Relaxed crystal structures

LuNiGa2 (Cmcm), relaxed in r2SCAN:
{"group": "Cmcm", "cell": {"a": 4.067, "b": 9.787, "c": 6.523}, "sites": [["Lu", "4c", 0, 0.0738, 0.25], ["Ni", "4c", 0, 0.7911, 0.25], ["Ga", "8f", 0, 0.3588, 0.0531]]}

SrNiIn2 (Cmcm), relaxed in r2SCAN:
{"group": "Cmcm", "cell": {"a": 4.38, "b": 11.132, "c": 7.706}, "sites": [["Sr", "4c", 0, 0.0515, 0.25], ["Ni", "4c", 0, 0.7775, 0.25], ["In", "8f", 0, 0.3364, 0.0558]]}

YMg2Ni (Cmcm), relaxed in r2SCAN:
{"group": "Cmcm", "cell": {"a": 4.047, "b": 9.922, "c": 8.232}, "sites": [["Y", "4c", 0, 0.0606, 0.25], ["Ni", "4c", 0, 0.7641, 0.25], ["Mg", "8f", 0, 0.3477, 0.056]]}

Y3Ni (Cmcm), relaxed in r2SCAN:
{"group": "Cmcm", "cell": {"a": 3.612, "b": 12.267, "c": 9.719}, "sites": [["Y", "4c", 0, 0.0845, 0.25], ["Ni", "4c", 0, 0.7585, 0.25], ["Y", "8f", 0, 0.3601, 0.0725]]}

Ca2NiCd (Cmcm), relaxed in r2SCAN:
{"group": "Cmcm", "cell": {"a": 3.633, "b": 12.162, "c": 8.83}, "sites": [["Cd", "4c", 0, 0.0724, 0.25], ["Ni", "4c", 0, 0.7259, 0.25], ["Ca", "8f", 0, 0.3649, 0.0641]]}

SrNi2Ge (Cmcm), relaxed in r2SCAN:
{"group": "Cmcm", "cell": {"a": 3.996, "b": 11.474, "c": 6.735}, "sites": [["Sr", "4c", 0, 0.064, 0.25], ["Ge", "4c", 0, 0.7881, 0.25], ["Ni", "8f", 0, 0.3052, 0.0662]]}

CaNiZn2 (Cmcm), relaxed in r2SCAN:
{"group": "Cmcm", "cell": {"a": 3.942, "b": 10.233, "c": 7.117}, "sites": [["Ca", "4c", 0, 0.0514, 0.25], ["Ni", "4c", 0, 0.7723, 0.25], ["Zn", "8f", 0, 0.329, 0.0625]]}

BaNi2Ge (Cmcm), relaxed in r2SCAN:
{"group": "Cmcm", "cell": {"a": 4.052, "b": 12.411, "c": 6.644}, "sites": [["Ba", "4c", 0, 0.0687, 0.25], ["Ge", "4c", 0, 0.7932, 0.25], ["Ni", "8f", 0, 0.3001, 0.0651]]}

CaNiCd2 (Cmcm), relaxed in r2SCAN:
{"group": "Cmcm", "cell": {"a": 4.212, "b": 10.033, "c": 7.823}, "sites": [["Ca", "4c", 0, 0.0588, 0.25], ["Ni", "4c", 0, 0.772, 0.25], ["Cd", "8f", 0, 0.3493, 0.0574]]}

CaNiAu2 (Cmcm), relaxed in r2SCAN:
{"group": "Cmcm", "cell": {"a": 4.137, "b": 9.787, "c": 7.305}, "sites": [["Ca", "4c", 0, 0.063, 0.25], ["Ni", "4c", 0, 0.7758, 0.25], ["Au", "8f", 0, 0.3543, 0.0556]]}

CaNi2Si (Cmcm), relaxed in r2SCAN:
{"group": "Cmcm", "cell": {"a": 3.801, "b": 10.668, "c": 6.582}, "sites": [["Ca", "4c", 0, 0.0595, 0.25], ["Si", "4c", 0, 0.783, 0.25], ["Ni", "8f", 0, 0.3139, 0.0645]]}
